Relaxed structures: Fm-3m Rh(100) on Ia-3 Sc2O3(100)

13 cells of Rh(100) on 1 of Sc2O3(100), with [05-1] along [001]; the film is strained by +1.7% and +1.7% in the plane and −1.4% along its normal. The learned potential PET-MAD placed the film on the substrate, for up to three pairs of terminations. DFT then relaxed up to 6 Å on each side of the interface, with the rest of the substrate held and the rest of the film rigid, and the same atoms of each slab alone.

The interface (O96Rh91Sc64), relaxed in r2SCAN+rVV10:
251
Lattice="9.8413 0 0 0 9.8413 0 0 0 48" pbc="T T F"
O 6.272 3.726 7.006
O 8.486 6.121 7.005
Sc 7.379 4.925 8.122
Sc 5.436 2.523 8.165
Sc 9.33 7.316 8.169
Sc 2.461 0.001 8.574
O 3.631 1.706 8.853
O 1.294 8.139 8.852
O 6.395 1.089 9.154
O 8.736 3.509 9.16
O 6.023 6.335 9.159
O 8.369 8.752 9.155
O 1.22 0.989 9.66
O 6.046 3.674 9.677
O 8.712 6.167 9.676
O 3.703 8.853 9.662
Sc 7.507 2.391 10.328
Sc 7.256 7.45 10.329
Sc 5.036 0.363 10.432
Sc 9.727 9.479 10.434
Sc 2.496 2.328 10.527
Sc 9.573 4.614 10.547
Sc 5.191 5.227 10.549
Sc 2.428 7.515 10.528
O 8.817 1.152 11.411
O 3.816 3.744 11.353
O 1.106 6.099 11.352
O 5.946 8.691 11.412
O 3.425 1.072 11.734
O 1.144 3.413 11.662
O 3.778 6.429 11.663
O 1.496 8.77 11.734
O 8.262 3.804 11.814
O 6.502 6.04 11.814
O 6.117 1.499 11.862
O 8.647 8.345 11.861
Sc 2.46 4.919 12.48
Sc 7.38 0 12.565
Sc 9.483 2.446 12.896
Sc 4.604 2.463 12.89
Sc 0.318 7.379 12.891
Sc 5.28 7.397 12.895
Sc 2.46 0 13.265
Sc 7.38 4.921 13.297
O 1.17 1.522 13.956
O 6.091 3.399 13.956
O 8.671 6.442 13.956
O 3.75 8.32 13.956
O 8.32 1.066 14.06
O 3.399 3.855 14.06
O 1.522 5.987 14.06
O 6.442 8.775 14.06
O 3.855 1.17 14.411
O 8.775 3.75 14.411
O 5.987 6.091 14.411
O 1.066 8.671 14.411
Sc 0 0.351 15.35
Sc 2.46 2.46 15.35
Sc 7.381 2.46 15.35
Sc 4.921 4.57 15.35
Sc 0 5.272 15.35
Sc 2.46 7.381 15.35
Sc 7.381 7.381 15.35
Sc 4.921 9.49 15.35
O 5.987 1.17 16.289
O 1.066 3.75 16.289
O 3.855 6.091 16.289
O 8.775 8.671 16.289
O 1.522 1.066 16.64
O 6.442 3.855 16.64
O 8.32 5.987 16.64
O 3.399 8.775 16.64
O 8.671 1.522 16.744
O 3.75 3.399 16.744
O 1.17 6.442 16.744
O 6.091 8.32 16.744
Sc 7.381 0 17.459
Sc 2.46 4.921 17.459
Sc 0.351 2.46 17.81
Sc 5.272 2.46 17.81
Sc 4.57 7.381 17.81
Sc 9.49 7.381 17.81
Sc 2.46 0 18.161
Sc 7.381 4.921 18.161
O 3.75 1.522 18.876
O 8.671 3.399 18.876
O 6.091 6.442 18.876
O 1.17 8.32 18.876
O 6.442 1.066 18.98
O 1.522 3.855 18.98
O 3.399 5.987 18.98
O 8.32 8.775 18.98
O 1.066 1.17 19.332
O 5.987 3.75 19.332
O 8.775 6.091 19.332
O 3.855 8.671 19.332
Sc 4.921 0.351 20.271
Sc 2.46 2.46 20.271
Sc 7.381 2.46 20.271
Sc 0 4.57 20.271
Sc 4.921 5.272 20.271
Sc 2.46 7.381 20.271
Sc 7.381 7.381 20.271
Sc 0 9.49 20.271
O 8.775 1.17 21.209
O 3.855 3.75 21.209
O 1.066 6.091 21.209
O 5.987 8.671 21.209
O 3.399 1.066 21.561
O 8.32 3.855 21.561
O 6.442 5.987 21.561
O 1.522 8.775 21.561
O 6.091 1.522 21.665
O 1.17 3.399 21.665
O 3.75 6.442 21.665
O 8.671 8.32 21.665
Sc 7.381 0 22.347
Sc 2.46 4.921 22.317
Sc 4.564 2.444 22.731
Sc 9.517 2.454 22.738
Sc 0.356 7.397 22.731
Sc 5.245 7.387 22.738
Sc 2.46 0 23.076
Sc 7.381 4.92 23.142
O 1.185 1.505 23.782
O 3.345 3.83 23.816
O 1.575 6.01 23.816
O 3.735 8.336 23.782
O 8.337 1.046 23.87
O 6.425 8.795 23.87
O 6.065 3.417 23.953
O 8.697 6.424 23.952
O 3.89 1.163 24.219
O 1.031 8.678 24.219
O 8.746 3.733 24.259
O 6.016 6.108 24.259
Sc 7.41 2.278 25.118
Sc 4.703 4.62 25.055
Sc 0.218 5.221 25.056
Sc 7.351 7.563 25.117
Sc 0.045 0.331 25.234
Sc 4.875 9.509 25.234
Sc 2.539 2.374 25.264
Sc 2.381 7.466 25.264
O 1.09 3.679 26.048
O 3.83 6.161 26.048
O 6.15 1.03 26.053
O 8.611 8.81 26.052
O 3.796 3.504 26.418
O 1.125 6.336 26.419
O 1.488 1.071 26.469
O 3.432 8.768 26.469
O 8.67 1.633 26.602
O 6.092 8.207 26.602
Sc 2.46 4.92 27.147
Sc 7.381 -0.001 27.248
Sc 0.482 2.333 27.551
Sc 4.438 7.507 27.551
O 1.661 3.704 28.61
O 3.265 6.132 28.61
Rh 1.298 0.735 30.019
Rh 5.134 1.489 29.997
Rh 8.878 2.236 30.032
Rh 2.911 2.928 29.973
Rh 6.644 3.778 30.011
Rh 0.446 4.57 29.963
Rh 4.478 5.263 29.963
Rh 8.121 6.054 30.011
Rh 2.013 6.905 29.973
Rh 5.888 7.596 30.032
Rh 9.631 8.344 29.997
Rh 3.626 9.098 30.019
Rh 7.383 9.837 30.025
Rh 9.278 0.362 31.808
Rh 3.214 1.147 31.81
Rh 6.975 1.897 31.813
Rh 0.938 2.628 31.791
Rh 4.724 3.406 31.77
Rh 8.514 4.161 31.803
Rh 2.462 4.916 31.778
Rh 6.251 5.672 31.803
Rh 0.2 6.427 31.77
Rh 3.986 7.205 31.791
Rh 7.79 7.936 31.813
Rh 1.71 8.686 31.81
Rh 5.487 9.471 31.808
Rh 1.333 0.76 33.671
Rh 5.104 1.51 33.679
Rh 8.89 2.269 33.657
Rh 2.842 3.037 33.653
Rh 6.618 3.785 33.679
Rh 0.573 4.537 33.65
Rh 4.351 5.295 33.65
Rh 8.148 6.048 33.679
Rh 2.082 6.796 33.653
Rh 5.875 7.564 33.657
Rh 9.661 8.323 33.679
Rh 3.591 9.073 33.671
Rh 7.383 9.837 33.665
Rh 9.275 0.374 35.526
Rh 3.219 1.131 35.526
Rh 7.004 1.888 35.526
Rh 0.948 2.645 35.526
Rh 4.733 3.402 35.526
Rh 8.518 4.159 35.526
Rh 2.462 4.917 35.526
Rh 6.247 5.673 35.526
Rh 0.191 6.431 35.526
Rh 3.976 7.188 35.526
Rh 7.761 7.945 35.526
Rh 1.705 8.702 35.526
Rh 5.49 9.459 35.526
Rh 1.326 0.753 37.393
Rh 5.111 1.51 37.393
Rh 8.896 2.267 37.393
Rh 2.84 3.024 37.393
Rh 6.625 3.781 37.393
Rh 0.569 4.538 37.393
Rh 4.354 5.295 37.393
Rh 8.139 6.052 37.393
Rh 2.083 6.809 37.393
Rh 5.868 7.566 37.393
Rh 9.653 8.323 37.393
Rh 3.597 9.08 37.393
Rh 7.382 9.837 37.393
Rh 9.274 0.372 39.26
Rh 3.218 1.129 39.26
Rh 7.003 1.886 39.26
Rh 0.947 2.643 39.26
Rh 4.732 3.4 39.26
Rh 8.517 4.157 39.26
Rh 2.461 4.915 39.26
Rh 6.246 5.672 39.26
Rh 0.19 6.428 39.26
Rh 3.975 7.186 39.26
Rh 7.76 7.943 39.26
Rh 1.704 8.7 39.26
Rh 5.489 9.457 39.26
Rh 1.327 0.75 41.023
Rh 5.113 1.507 41.023
Rh 8.898 2.264 41.023
Rh 2.841 3.022 41.023
Rh 6.627 3.779 41.023
Rh 0.57 4.535 41.023
Rh 4.356 5.293 41.023
Rh 8.141 6.05 41.023
Rh 2.084 6.807 41.023
Rh 5.87 7.564 41.023
Rh 9.655 8.321 41.023
Rh 3.599 9.078 41.023
Rh 7.384 9.835 41.023

The strained slab of Fm-3m Rh(100) alone (Rh91), relaxed in r2SCAN+rVV10:
91
Lattice="9.8413 0 0 0 9.8413 0 0 0 24" pbc="T T F"
Rh 1.327 0.753 6.489
Rh 5.112 1.51 6.489
Rh 8.897 2.267 6.489
Rh 2.841 3.024 6.489
Rh 6.626 3.781 6.489
Rh 0.569 4.538 6.489
Rh 4.355 5.295 6.489
Rh 8.14 6.052 6.489
Rh 2.083 6.809 6.489
Rh 5.869 7.566 6.489
Rh 9.654 8.323 6.489
Rh 3.598 9.08 6.489
Rh 7.383 9.837 6.489
Rh 9.275 0.374 8.27
Rh 3.219 1.131 8.27
Rh 7.004 1.888 8.27
Rh 0.948 2.645 8.27
Rh 4.733 3.402 8.27
Rh 8.518 4.159 8.27
Rh 2.462 4.916 8.27
Rh 6.247 5.673 8.27
Rh 0.191 6.43 8.27
Rh 3.976 7.188 8.27
Rh 7.761 7.944 8.27
Rh 1.705 8.702 8.27
Rh 5.49 9.459 8.27
Rh 1.327 0.753 10.135
Rh 5.112 1.51 10.135
Rh 8.897 2.267 10.135
Rh 2.841 3.024 10.135
Rh 6.626 3.781 10.135
Rh 0.569 4.538 10.135
Rh 4.355 5.295 10.135
Rh 8.14 6.052 10.135
Rh 2.083 6.809 10.135
Rh 5.869 7.566 10.135
Rh 9.654 8.323 10.135
Rh 3.598 9.08 10.135
Rh 7.383 9.837 10.135
Rh 9.276 0.375 11.999
Rh 3.219 1.132 11.999
Rh 7.004 1.889 11.999
Rh 0.948 2.646 11.999
Rh 4.733 3.403 11.999
Rh 8.518 4.16 11.999
Rh 2.462 4.917 11.999
Rh 6.247 5.674 11.999
Rh 0.191 6.431 11.999
Rh 3.976 7.188 11.999
Rh 7.761 7.945 11.999
Rh 1.705 8.702 11.999
Rh 5.49 9.459 11.999
Rh 1.326 0.754 13.866
Rh 5.111 1.511 13.866
Rh 8.896 2.268 13.866
Rh 2.84 3.025 13.866
Rh 6.625 3.782 13.866
Rh 0.569 4.539 13.866
Rh 4.354 5.296 13.866
Rh 8.139 6.053 13.866
Rh 2.083 6.81 13.866
Rh 5.868 7.567 13.866
Rh 9.653 8.324 13.866
Rh 3.597 9.081 13.866
Rh 7.382 9.838 13.866
Rh 9.274 0.373 15.733
Rh 3.218 1.13 15.733
Rh 7.003 1.887 15.733
Rh 0.947 2.644 15.733
Rh 4.732 3.401 15.733
Rh 8.517 4.158 15.733
Rh 2.461 4.915 15.733
Rh 6.246 5.672 15.733
Rh 0.19 6.429 15.733
Rh 3.975 7.186 15.733
Rh 7.76 7.943 15.733
Rh 1.704 8.7 15.733
Rh 5.489 9.457 15.733
Rh 1.328 0.751 17.496
Rh 5.113 1.508 17.496
Rh 8.898 2.265 17.496
Rh 2.842 3.022 17.496
Rh 6.627 3.779 17.496
Rh 0.571 4.536 17.496
Rh 4.356 5.293 17.496
Rh 8.141 6.05 17.496
Rh 2.085 6.807 17.496
Rh 5.87 7.564 17.496
Rh 9.655 8.321 17.496
Rh 3.599 9.078 17.496
Rh 7.384 9.835 17.496

The interface (O96Rh91Sc64), relaxed in r2SCAN+rVV10:
251
Lattice="9.8413 0 0 0 9.8413 0 0 0 48" pbc="T T F"
O 8.388 6.138 7.168
Sc 9.37 7.322 8.331
Sc 4.569 7.184 8.359
Sc 7.641 4.934 8.546
Sc 2.415 0.118 8.687
O 1.343 8.156 8.88
O 3.66 1.528 9.174
O 8.879 3.501 9.236
O 6.145 6.564 9.15
O 3.496 5.941 9.269
O 8.446 8.693 9.33
O 6.584 0.968 9.366
O 3.908 8.7 9.384
O 6.215 3.91 9.628
O 1.175 1.056 9.785
O 8.749 6.106 9.825
Sc 7.415 2.397 10.34
Sc 5.095 0.454 10.379
Sc 5.031 5.153 10.571
Sc 2.434 7.289 10.56
Sc 7.355 7.495 10.632
Sc 9.763 9.535 10.62
Sc 2.573 2.319 10.669
Sc 9.694 4.529 10.729
O 8.801 1.177 11.545
O 3.891 3.724 11.512
O 1.097 6.072 11.483
O 5.934 8.697 11.512
O 1.197 3.401 11.84
O 1.532 8.728 11.791
O 3.427 1.044 11.88
O 6.106 1.559 11.941
O 8.313 3.835 11.926
O 6.449 6.015 11.863
O 3.746 6.428 11.934
O 8.649 8.365 12.025
Sc 7.33 0.061 12.675
Sc 2.495 4.914 12.662
Sc 4.619 2.433 13.025
Sc 9.478 2.442 13.028
Sc 0.35 7.385 13.025
Sc 5.262 7.389 13.007
Sc 7.369 4.925 13.385
Sc 2.473 9.826 13.362
O 1.17 1.522 14.078
O 6.091 3.399 14.078
O 8.671 6.442 14.078
O 3.75 8.32 14.078
O 8.32 1.066 14.183
O 3.399 3.855 14.183
O 1.522 5.987 14.183
O 6.442 8.775 14.183
O 3.855 1.17 14.534
O 8.775 3.75 14.534
O 5.987 6.091 14.534
O 1.066 8.671 14.534
Sc 0 0.351 15.473
Sc 2.46 2.46 15.473
Sc 7.381 2.46 15.473
Sc 4.921 4.57 15.473
Sc 0 5.272 15.473
Sc 2.46 7.381 15.473
Sc 7.381 7.381 15.473
Sc 4.921 9.49 15.473
O 5.987 1.17 16.412
O 1.066 3.75 16.412
O 3.855 6.091 16.412
O 8.775 8.671 16.412
O 1.522 1.066 16.763
O 6.442 3.855 16.763
O 8.32 5.987 16.763
O 3.399 8.775 16.763
O 8.671 1.522 16.867
O 3.75 3.399 16.867
O 1.17 6.442 16.867
O 6.091 8.32 16.867
Sc 7.381 0 17.582
Sc 2.46 4.921 17.582
Sc 0.351 2.46 17.933
Sc 5.272 2.46 17.933
Sc 4.57 7.381 17.933
Sc 9.49 7.381 17.933
Sc 2.46 0 18.284
Sc 7.381 4.921 18.284
O 3.75 1.522 18.999
O 8.671 3.399 18.999
O 6.091 6.442 18.999
O 1.17 8.32 18.999
O 6.442 1.066 19.103
O 1.522 3.855 19.103
O 3.399 5.987 19.103
O 8.32 8.775 19.103
O 1.066 1.17 19.455
O 5.987 3.75 19.455
O 8.775 6.091 19.455
O 3.855 8.671 19.455
Sc 4.921 0.351 20.393
Sc 2.46 2.46 20.393
Sc 7.381 2.46 20.393
Sc 0 4.57 20.393
Sc 4.921 5.272 20.393
Sc 2.46 7.381 20.393
Sc 7.381 7.381 20.393
Sc 0 9.49 20.393
O 8.775 1.17 21.332
O 3.855 3.75 21.332
O 1.066 6.091 21.332
O 5.987 8.671 21.332
O 3.399 1.066 21.684
O 8.32 3.855 21.684
O 6.442 5.987 21.684
O 1.522 8.775 21.684
O 6.091 1.522 21.788
O 1.17 3.399 21.788
O 3.75 6.442 21.788
O 8.671 8.32 21.788
Sc 7.368 0.015 22.49
Sc 2.472 4.913 22.488
Sc 4.574 2.448 22.843
Sc 9.495 2.454 22.834
Sc 0.362 7.395 22.86
Sc 5.228 7.399 22.87
Sc 7.385 4.942 23.201
Sc 2.496 9.794 23.21
O 1.19 1.465 23.816
O 6.098 3.433 23.846
O 8.305 1.087 23.987
O 3.4 3.818 23.972
O 1.543 6.01 23.988
O 6.388 8.817 24.017
O 8.679 6.443 24.055
O 3.737 8.294 24.079
O 5.99 6.128 24.334
O 3.909 1.121 24.373
O 8.778 3.765 24.36
O 1.07 8.654 24.353
Sc 9.837 0.303 25.24
Sc 2.489 2.369 25.21
Sc 7.377 2.509 25.241
Sc 4.897 4.642 25.246
Sc 0.154 5.279 25.188
Sc 7.291 7.532 25.244
Sc 2.397 7.44 25.534
Sc 4.851 9.412 25.506
O 1.132 3.715 26.047
O 3.681 5.989 26.087
O 8.674 8.736 26.115
O 6.014 1.144 26.327
O 1.455 1.074 26.467
O 6.408 3.882 26.484
O 3.729 3.318 26.63
O 8.623 1.591 26.653
O 1.07 6.335 26.677
O 6.145 8.314 26.687
O 3.345 8.817 26.907
Sc 2.436 4.926 27.215
Sc 7.431 9.751 27.268
Sc 0.414 2.347 27.457
Sc 5.318 2.628 27.5
O 1.273 3.85 28.576
Rh 3.327 8.897 28.816
Rh 1.714 6.967 29.694
Rh 5.335 7.627 29.703
Rh 0.882 0.698 29.806
Rh 8.403 2.236 29.807
Rh 2.505 2.927 29.812
Rh 6.138 3.753 29.846
Rh 9.798 4.641 29.775
Rh 3.899 5.292 29.817
Rh 7.646 6.073 29.792
Rh 9.16 8.354 29.784
Rh 6.912 0.012 29.89
Rh 4.63 1.417 29.86
Rh 1.99 4.946 31.549
Rh 3.5 7.208 31.543
Rh 8.828 0.372 31.594
Rh 2.736 1.074 31.584
Rh 6.512 1.902 31.623
Rh 0.471 2.638 31.557
Rh 4.276 3.411 31.605
Rh 8.052 4.166 31.596
Rh 5.79 5.705 31.578
Rh 9.566 6.45 31.562
Rh 7.275 7.924 31.572
Rh 1.247 8.686 31.597
Rh 4.976 9.401 31.592
Rh 0.859 0.75 33.444
Rh 4.628 1.49 33.445
Rh 8.434 2.27 33.446
Rh 2.363 3.02 33.427
Rh 0.111 4.538 33.429
Rh 3.888 5.299 33.439
Rh 1.611 6.799 33.431
Rh 6.909 9.828 33.442
Rh 6.155 3.78 33.469
Rh 7.669 6.048 33.455
Rh 5.392 7.558 33.451
Rh 9.178 8.32 33.451
Rh 3.12 9.056 33.456
Rh 8.804 0.369 35.305
Rh 2.748 1.127 35.305
Rh 6.533 1.884 35.305
Rh 0.476 2.641 35.305
Rh 4.262 3.398 35.305
Rh 8.047 4.155 35.305
Rh 1.991 4.912 35.305
Rh 5.776 5.669 35.305
Rh 9.561 6.426 35.305
Rh 3.505 7.183 35.305
Rh 7.29 7.94 35.305
Rh 1.234 8.697 35.305
Rh 5.019 9.454 35.305
Rh 0.854 0.748 37.172
Rh 4.639 1.505 37.172
Rh 8.425 2.262 37.172
Rh 2.368 3.019 37.172
Rh 6.154 3.776 37.172
Rh 0.097 4.533 37.172
Rh 3.882 5.29 37.172
Rh 7.668 6.047 37.172
Rh 1.611 6.804 37.172
Rh 5.396 7.561 37.172
Rh 9.182 8.319 37.172
Rh 3.125 9.075 37.172
Rh 6.91 9.833 37.172
Rh 8.802 0.367 39.04
Rh 2.746 1.125 39.04
Rh 6.531 1.882 39.04
Rh 0.475 2.639 39.04
Rh 4.26 3.396 39.04
Rh 8.045 4.153 39.04
Rh 1.989 4.91 39.04
Rh 5.774 5.667 39.04
Rh 9.559 6.424 39.04
Rh 3.503 7.181 39.04
Rh 7.288 7.938 39.04
Rh 1.232 8.695 39.04
Rh 5.017 9.452 39.04
Rh 0.856 0.746 40.803
Rh 4.641 1.503 40.803
Rh 8.426 2.26 40.803
Rh 2.37 3.017 40.803
Rh 6.155 3.774 40.803
Rh 0.099 4.531 40.803
Rh 3.884 5.288 40.803
Rh 7.669 6.045 40.803
Rh 1.613 6.802 40.803
Rh 5.398 7.559 40.803
Rh 9.183 8.316 40.803
Rh 3.127 9.073 40.803
Rh 6.912 9.83 40.803
